Relaxed point defects in Er4Zr3O12 (P-1)

Each is one defect in a periodic cell, named by the atoms that it adds and removes. Nearby atoms may have rearranged, and its site needn't be the most stable one. Unless it was free, the lattice is the bulk crystal's, which may come from another functional.

Tc in place of one Zr atom (Er16O48TcZr11, charge +3), loosely relaxed in HSE06:
76
Lattice="7.3194 -6.2343 0.0047 7.2576 1.2885 -6.2786 10.5214 4.9459 6.2742" pbc="T T T"
O 14.136 -3.378 -5.472
Er 11.653 -3.204 -5.444
O 10.112 -1.564 -5.176
O 7.62 0.447 -4.58
Zr 8.307 -1.656 -4.194
Zr 14.625 -1.554 -4.183
Er 11.393 -0.04 -3.833
O 12.517 -1.966 -3.709
O 11.347 -4.35 -3.613
O 10.324 1.889 -3.558
O 9.438 -0.629 -2.753
O 8.335 -3.082 -2.691
O 14.655 -2.996 -2.675
O 15.752 -0.603 -2.742
O 13.598 3.243 -2.644
Er 9.527 -4.887 -2.461
Er 14.667 1.347 -2.441
Er 8.448 1.374 -2.439
Zr 12.583 -3.33 -2.091
Zr 11.5 2.897 -2.068
O 6.014 0.918 -1.978
O 12.262 0.929 -1.93
O 18.565 0.901 -1.943
O 10.734 -3.47 -1.144
O 9.674 2.808 -1.127
O 15.956 2.841 -1.117
Er 14.353 4.508 -0.887
O 13.159 -1.855 -0.756
Er 9.164 -1.699 -0.827
Er 15.433 -1.69 -0.836
O 19.419 -1.842 -0.716
O 6.897 -1.957 -0.613
O 8.232 0.471 -0.391
O 14.518 0.504 -0.378
O 20.836 0.463 -0.352
O 1.753 0.516 -0.231
Tc 7.32 -6.234 0.003
Zr 6.277 0.007 0.002
Zr 12.55 0.001 -0.001
Zr 18.823 -0.004 -0.003
O 23.343 -0.51 0.238
O 4.263 -0.461 0.349
O 10.582 -0.503 0.377
O 16.868 -0.469 0.39
O 18.203 1.96 0.609
O 5.682 1.845 0.716
Er 9.668 1.692 0.834
Er 15.936 1.702 0.826
O 11.941 1.857 0.754
Er 10.748 -4.505 0.887
O 9.144 -2.84 1.115
O 15.427 -2.806 1.126
O 14.366 3.471 1.144
O 6.534 -0.901 1.941
O 12.838 -0.927 1.929
O 19.087 -0.916 1.977
Zr 13.601 -2.894 2.068
Zr 12.517 3.332 2.092
Er 16.652 -1.373 2.438
Er 10.433 -1.346 2.44
Er 15.576 4.889 2.458
O 11.502 -3.242 2.643
O 9.347 0.604 2.74
O 10.444 2.997 2.674
O 16.766 3.083 2.69
O 15.662 0.63 2.752
O 14.777 -1.888 3.558
O 13.754 4.352 3.613
O 12.582 1.967 3.709
Er 13.707 0.04 3.831
Zr 10.474 1.554 4.182
Zr 16.794 1.658 4.19
O 17.478 -0.447 4.58
O 14.99 1.566 5.175
Er 13.451 3.2 5.442
O 10.958 3.383 5.469

Tc in place of one Zr atom (Er16O48TcZr11, charge +2, atomic moments summing to 1 μB), loosely relaxed in HSE06:
76
Lattice="7.3194 -6.2343 0.0047 7.2576 1.2885 -6.2786 10.5214 4.9459 6.2742" pbc="T T T"
O 14.167 -3.376 -5.497
Er 11.669 -3.245 -5.456
O 10.105 -1.558 -5.18
O 7.572 0.397 -4.498
Zr 8.299 -1.628 -4.202
Zr 14.629 -1.554 -4.188
Er 11.393 -0.054 -3.835
O 12.528 -1.971 -3.73
O 11.352 -4.345 -3.598
O 10.33 1.887 -3.559
O 8.353 -3.044 -2.686
O 14.656 -2.997 -2.678
O 9.466 -0.622 -2.745
O 15.758 -0.605 -2.736
O 13.601 3.242 -2.643
Er 8.442 1.361 -2.461
Er 9.486 -4.895 -2.435
Er 14.669 1.348 -2.434
Zr 12.572 -3.339 -2.105
Zr 11.503 2.899 -2.074
O 6.009 0.92 -1.961
O 18.546 0.901 -1.95
O 12.266 0.928 -1.93
O 10.74 -3.454 -1.139
O 9.678 2.815 -1.128
O 15.949 2.839 -1.119
Er 14.369 4.533 -0.868
O 13.156 -1.853 -0.762
Er 9.168 -1.705 -0.838
Er 15.428 -1.696 -0.833
O 19.418 -1.833 -0.731
O 6.909 -1.963 -0.6
O 8.24 0.475 -0.398
O 14.517 0.5 -0.376
O 20.805 0.483 -0.364
O 1.837 0.491 -0.293
Tc 0.001 0.001 -0.001
Zr 6.287 0.003 0.004
Zr 12.55 0.001 0
Zr 18.812 -0.001 -0.005
O 23.264 -0.489 0.292
O 4.295 -0.481 0.362
O 10.582 -0.499 0.376
O 16.86 -0.473 0.397
O 18.191 1.964 0.6
O 5.683 1.834 0.73
Er 9.672 1.698 0.832
Er 15.932 1.707 0.837
O 11.944 1.855 0.762
Er 10.732 -4.531 0.867
O 9.151 -2.838 1.119
O 15.422 -2.813 1.128
O 14.36 3.455 1.138
O 6.554 -0.899 1.95
O 12.834 -0.926 1.929
O 19.091 -0.918 1.96
Zr 13.597 -2.897 2.074
Zr 12.528 3.341 2.104
Er 10.431 -1.347 2.434
Er 15.615 4.897 2.433
Er 16.658 -1.359 2.46
O 11.5 -3.24 2.642
O 9.341 0.607 2.735
O 15.634 0.624 2.743
O 10.443 2.998 2.677
O 16.747 3.046 2.685
O 14.771 -1.885 3.558
O 13.748 4.347 3.596
O 12.572 1.973 3.729
Er 13.707 0.055 3.833
Zr 10.47 1.555 4.187
Zr 16.801 1.63 4.2
O 17.528 -0.394 4.496
O 14.995 1.559 5.178
Er 13.432 3.247 5.454
O 10.933 3.378 5.496

Tc in place of one Zr atom (Er16O48TcZr11, charge +1, atomic moments summing to 1.9 μB), relaxed in HSE06:
76
Lattice="7.3194 -6.2343 0.0047 7.2576 1.2885 -6.2786 10.5214 4.9459 6.2742" pbc="T T T"
Er 11.717 -3.242 -5.454
O 14.057 -3.237 -5.547
O 10.119 -1.555 -5.167
O 7.557 0.392 -4.436
Zr 8.297 -1.61 -4.218
Zr 14.604 -1.604 -4.208
Er 11.384 -0.055 -3.843
O 12.505 -1.958 -3.676
O 11.364 -4.347 -3.595
O 10.326 1.892 -3.558
O 8.359 -3.023 -2.673
O 14.648 -3.004 -2.663
O 9.475 -0.615 -2.736
O 15.758 -0.615 -2.736
O 13.605 3.233 -2.657
Er 8.434 1.355 -2.461
Er 9.47 -4.888 -2.442
Er 14.688 1.339 -2.444
Zr 12.557 -3.341 -2.088
Zr 11.507 2.897 -2.068
O 5.996 0.92 -1.951
O 12.266 0.924 -1.933
O 18.55 0.925 -1.933
O 10.731 -3.447 -1.134
O 9.687 2.824 -1.125
O 15.955 2.834 -1.115
Er 14.381 4.527 -0.868
Er 9.154 -1.699 -0.842
Er 15.429 -1.699 -0.836
O 6.895 -1.901 -0.668
O 13.156 -1.855 -0.744
O 19.438 -1.845 -0.725
O 8.231 0.491 -0.391
O 14.518 0.499 -0.378
O 20.824 0.475 -0.362
O 1.82 0.525 -0.301
Tc 0.004 0.001 0
Zr 6.274 0.001 0.001
Zr 12.55 0.001 -0.001
Zr 18.826 0.001 -0.001
O 23.278 -0.517 0.303
O 4.275 -0.473 0.358
O 10.583 -0.497 0.377
O 16.869 -0.49 0.39
O 5.662 1.846 0.725
O 11.943 1.858 0.741
O 18.204 1.902 0.668
Er 9.67 1.7 0.835
Er 15.945 1.7 0.842
Er 10.719 -4.524 0.868
O 9.145 -2.832 1.114
O 15.414 -2.822 1.124
O 14.37 3.449 1.133
O 6.548 -0.923 1.931
O 12.833 -0.924 1.933
O 19.104 -0.918 1.951
Zr 13.594 -2.897 2.068
Zr 12.542 3.343 2.086
Er 10.412 -1.338 2.443
Er 15.63 4.891 2.442
Er 16.667 -1.352 2.46
O 11.496 -3.231 2.658
O 9.341 0.616 2.735
O 15.625 0.617 2.736
O 10.451 3.005 2.661
O 16.74 3.025 2.672
O 14.775 -1.89 3.557
O 13.735 4.349 3.594
O 12.595 1.959 3.674
Er 13.714 0.057 3.839
Zr 10.496 1.605 4.206
Zr 16.804 1.612 4.217
O 17.543 -0.391 4.434
O 14.98 1.557 5.166
O 11.042 3.239 5.544
Er 13.388 3.238 5.452

Tc in place of one Zr atom (Er16O48TcZr11, atomic moments summing to 2.9 μB), relaxed in HSE06:
76
Lattice="7.3194 -6.2343 0.0047 7.2576 1.2885 -6.2786 10.5214 4.9459 6.2742" pbc="T T T"
O 14.001 -3.158 -5.539
Er 11.727 -3.267 -5.447
O 10.115 -1.539 -5.164
O 7.544 0.382 -4.422
Zr 8.295 -1.605 -4.227
Zr 14.586 -1.623 -4.226
Er 11.377 -0.057 -3.845
O 11.358 -4.338 -3.564
O 12.486 -1.944 -3.639
O 10.32 1.895 -3.559
O 8.368 -3.015 -2.67
O 14.645 -3.004 -2.661
O 9.473 -0.607 -2.732
O 15.764 -0.615 -2.726
O 13.606 3.227 -2.665
Er 8.426 1.353 -2.464
Er 9.46 -4.901 -2.423
Er 14.702 1.338 -2.447
Zr 12.55 -3.341 -2.081
Zr 11.511 2.899 -2.071
O 6 0.923 -1.946
O 12.266 0.923 -1.934
O 18.543 0.929 -1.928
O 10.731 -3.423 -1.123
O 9.69 2.827 -1.126
O 15.954 2.823 -1.117
Er 9.155 -1.698 -0.846
Er 15.428 -1.7 -0.841
Er 14.405 4.541 -0.849
O 6.902 -1.877 -0.69
O 13.161 -1.855 -0.731
O 19.447 -1.849 -0.725
O 1.912 0.485 -0.357
O 8.237 0.501 -0.39
O 14.517 0.496 -0.377
O 20.799 0.49 -0.37
Tc 7.32 -6.233 0.004
Zr 6.276 0.005 0.003
Zr 12.55 0.001 -0.001
Zr 18.824 -0.003 -0.004
O 4.301 -0.489 0.368
O 10.584 -0.494 0.376
O 16.863 -0.5 0.389
O 23.188 -0.483 0.356
O 5.653 1.85 0.725
O 11.938 1.858 0.729
O 18.198 1.877 0.691
Er 10.695 -4.539 0.848
Er 9.672 1.702 0.84
Er 15.945 1.699 0.846
O 9.146 -2.822 1.117
O 15.41 -2.825 1.125
O 14.37 3.424 1.122
O 6.556 -0.928 1.927
O 12.834 -0.923 1.933
O 19.1 -0.922 1.946
Zr 13.59 -2.899 2.071
Zr 12.55 3.343 2.079
Er 10.398 -1.337 2.445
Er 15.64 4.904 2.422
Er 16.675 -1.351 2.462
O 11.495 -3.225 2.665
O 9.336 0.617 2.726
O 15.627 0.609 2.732
O 10.455 3.005 2.659
O 16.732 3.018 2.67
O 14.78 -1.893 3.558
O 12.614 1.946 3.637
O 13.742 4.34 3.563
Er 13.722 0.059 3.844
Zr 10.514 1.625 4.225
Zr 16.806 1.607 4.227
O 17.556 -0.38 4.42
O 14.985 1.541 5.162
Er 13.373 3.267 5.446
O 11.099 3.16 5.537

Tc in place of one Zr atom (Er16O48TcZr11, charge -1, atomic moments summing to 1.9 μB), loosely relaxed in HSE06:
76
Lattice="7.3194 -6.2343 0.0047 7.2576 1.2885 -6.2786 10.5214 4.9459 6.2742" pbc="T T T"
O 13.947 -3.037 -5.599
Er 11.734 -3.269 -5.445
O 10.132 -1.534 -5.154
O 7.523 0.327 -4.342
Zr 8.296 -1.598 -4.237
Zr 14.565 -1.64 -4.24
Er 11.377 -0.056 -3.841
O 12.476 -1.934 -3.61
O 10.316 1.899 -3.561
O 11.361 -4.334 -3.549
O 8.38 -2.987 -2.657
O 14.64 -3.015 -2.669
O 9.501 -0.6 -2.722
O 15.775 -0.613 -2.715
O 13.61 3.218 -2.677
Er 8.419 1.336 -2.478
Er 9.437 -4.899 -2.428
Er 14.715 1.335 -2.449
Zr 12.538 -3.339 -2.069
Zr 11.514 2.903 -2.072
O 5.986 0.932 -1.932
O 12.27 0.927 -1.932
O 18.542 0.932 -1.922
O 10.725 -3.412 -1.115
O 9.698 2.839 -1.124
O 15.958 2.818 -1.116
Er 9.152 -1.691 -0.856
Er 15.431 -1.704 -0.846
Er 14.429 4.551 -0.837
O 13.167 -1.853 -0.722
O 19.469 -1.863 -0.72
O 6.898 -1.827 -0.73
O 1.94 0.471 -0.399
O 8.235 0.519 -0.387
O 14.516 0.493 -0.376
O 20.794 0.492 -0.377
Tc 0.001 0 -0.001
Zr 6.273 0.014 0.006
Zr 12.55 0.001 -0.001
Zr 18.826 -0.012 -0.007
O 4.305 -0.491 0.376
O 10.583 -0.491 0.375
O 16.865 -0.517 0.386
O 23.16 -0.469 0.399
O 18.203 1.828 0.731
O 5.632 1.864 0.721
O 11.933 1.856 0.72
Er 10.671 -4.55 0.836
Er 9.67 1.706 0.845
Er 15.949 1.694 0.854
O 9.142 -2.815 1.115
O 15.401 -2.837 1.123
O 14.375 3.413 1.114
O 6.558 -0.93 1.921
O 12.831 -0.924 1.931
O 19.113 -0.93 1.931
Zr 13.585 -2.9 2.073
Zr 12.561 3.342 2.068
Er 10.386 -1.333 2.449
Er 15.663 4.9 2.427
Er 16.681 -1.334 2.477
O 11.49 -3.217 2.677
O 9.325 0.615 2.713
O 15.599 0.602 2.72
O 10.459 3.016 2.667
O 16.72 2.989 2.657
O 13.74 4.336 3.548
O 14.784 -1.898 3.56
O 12.625 1.936 3.608
Er 13.723 0.057 3.84
Zr 10.536 1.641 4.238
Zr 16.803 1.6 4.236
O 17.578 -0.325 4.341
O 14.968 1.536 5.153
Er 13.366 3.271 5.443
O 11.153 3.038 5.598

Tc in place of one Zr atom (Er16O48TcZr11, charge -2, atomic moments summing to 1 μB), loosely relaxed in HSE06:
76
Lattice="7.3194 -6.2343 0.0047 7.2576 1.2885 -6.2786 10.5214 4.9459 6.2742" pbc="T T T"
Tc 14.591 -4.892 -6.228
Er 11.736 -3.283 -5.451
O 10.13 -1.533 -5.127
Zr 14.563 -1.674 -4.267
O 7.507 0.283 -4.268
Zr 8.287 -1.614 -4.198
Er 11.392 -0.077 -3.839
O 12.495 -1.962 -3.622
O 11.356 -4.329 -3.527
O 10.342 1.892 -3.547
O 14.649 -3.021 -2.691
O 9.536 -0.596 -2.699
O 15.783 -0.62 -2.703
O 13.615 3.202 -2.684
O 8.398 -2.984 -2.617
Er 8.425 1.33 -2.496
Er 9.437 -4.908 -2.423
Er 14.729 1.325 -2.432
Zr 12.527 -3.344 -2.061
Zr 11.53 2.899 -2.056
O 12.289 0.916 -1.929
O 18.524 0.94 -1.906
O 5.983 0.958 -1.908
O 10.734 -3.381 -1.096
O 15.958 2.805 -1.098
O 9.707 2.852 -1.12
Er 9.155 -1.678 -0.853
O 6.905 -1.714 -0.825
Er 15.435 -1.704 -0.839
Er 14.462 4.566 -0.804
O 19.492 -1.866 -0.71
O 13.176 -1.837 -0.744
O 18.416 4.291 -0.628
O 2.031 0.471 -0.434
O 20.778 0.506 -0.385
O 8.244 0.56 -0.378
O 14.524 0.492 -0.35
Zr 6.282 0.035 0.014
Zr 12.557 0.003 0.005
Zr 18.83 -0.015 0.002
O 6.61 -4.08 0.421
O 4.333 -0.501 0.405
O 10.588 -0.484 0.387
O 16.868 -0.531 0.402
O 23.094 -0.45 0.448
O 5.612 1.889 0.726
O 11.937 1.864 0.715
Er 10.646 -4.562 0.834
O 18.215 1.799 0.778
Er 9.676 1.717 0.859
Er 15.965 1.694 0.903
O 9.147 -2.805 1.118
O 15.395 -2.837 1.133
O 14.385 3.394 1.122
O 6.594 -0.959 1.913
O 12.832 -0.926 1.935
O 19.125 -0.937 1.927
Zr 13.583 -2.903 2.088
Zr 12.577 3.347 2.076
Er 15.693 4.899 2.444
Er 10.381 -1.324 2.462
Er 16.691 -1.325 2.508
O 11.49 -3.206 2.715
O 9.318 0.622 2.719
O 10.462 3.022 2.681
O 16.718 2.963 2.685
O 15.605 0.589 2.757
O 13.75 4.324 3.545
O 14.781 -1.903 3.574
O 12.615 1.938 3.601
Er 13.722 0.072 3.848
O 17.618 -0.335 4.32
Zr 16.812 1.568 4.344
Zr 10.546 1.669 4.274
O 14.924 1.546 5.146
Er 13.347 3.292 5.467

Tc in place of one Zr atom (Er16O48TcZr11, charge -3), loosely relaxed in HSE06:
76
Lattice="7.3194 -6.2343 0.0047 7.2576 1.2885 -6.2786 10.5214 4.9459 6.2742" pbc="T T T"
Tc 14.603 -4.711 -6.029
Er 11.798 -3.33 -5.479
O 10.132 -1.524 -5.127
Zr 14.636 -1.858 -4.26
Zr 8.297 -1.628 -4.193
O 7.489 0.236 -4.199
Er 11.45 -0.106 -3.859
O 12.56 -2.013 -3.656
O 11.333 -4.321 -3.535
O 10.393 1.874 -3.54
O 9.58 -0.603 -2.697
O 15.797 -0.65 -2.708
O 13.626 3.194 -2.682
O 8.396 -2.98 -2.621
O 14.66 -3.027 -2.542
Er 8.449 1.333 -2.54
Er 14.716 1.285 -2.466
Er 9.427 -4.898 -2.433
Zr 12.516 -3.363 -2.056
Zr 11.543 2.889 -2.055
O 12.316 0.9 -1.928
O 18.524 0.935 -1.907
O 5.928 0.959 -1.9
O 10.722 -3.365 -1.101
O 15.947 2.803 -1.098
O 9.74 2.858 -1.107
O 6.893 -1.636 -0.952
Er 9.141 -1.658 -0.857
Er 15.417 -1.708 -0.826
Er 14.455 4.557 -0.791
O 19.499 -1.86 -0.713
O 13.14 -1.835 -0.72
O 18.379 4.353 -0.616
O 2.071 0.495 -0.474
O 14.53 0.471 -0.363
O 20.777 0.507 -0.385
O 8.243 0.58 -0.386
Zr 6.286 0.02 0.029
Zr 12.556 -0.001 0.007
Zr 18.83 -0.012 -0.007
O 6.611 -3.918 0.265
O 4.327 -0.519 0.404
O 10.58 -0.458 0.383
O 16.871 -0.521 0.407
O 23.07 -0.471 0.476
O 18.217 1.821 0.733
O 5.605 1.887 0.74
O 11.937 1.863 0.728
Er 10.605 -4.577 0.826
Er 9.674 1.714 0.856
Er 15.963 1.688 0.891
O 9.183 -2.77 1.113
O 15.392 -2.835 1.139
O 14.369 3.37 1.124
O 6.596 -0.963 1.883
O 12.823 -0.924 1.941
O 19.124 -0.944 1.917
Zr 13.571 -2.91 2.09
Zr 12.573 3.346 2.087
Er 10.38 -1.321 2.456
Er 16.688 -1.313 2.515
Er 15.703 4.896 2.461
O 16.701 2.931 2.643
O 11.494 -3.197 2.739
O 9.316 0.616 2.724
O 15.569 0.578 2.736
O 10.446 3.019 2.697
O 13.741 4.313 3.545
O 14.778 -1.907 3.586
O 12.594 1.941 3.627
Er 13.707 0.072 3.855
O 17.615 -0.321 4.29
Zr 16.795 1.569 4.338
Zr 10.542 1.685 4.304
O 14.897 1.527 5.125
Er 13.315 3.309 5.483
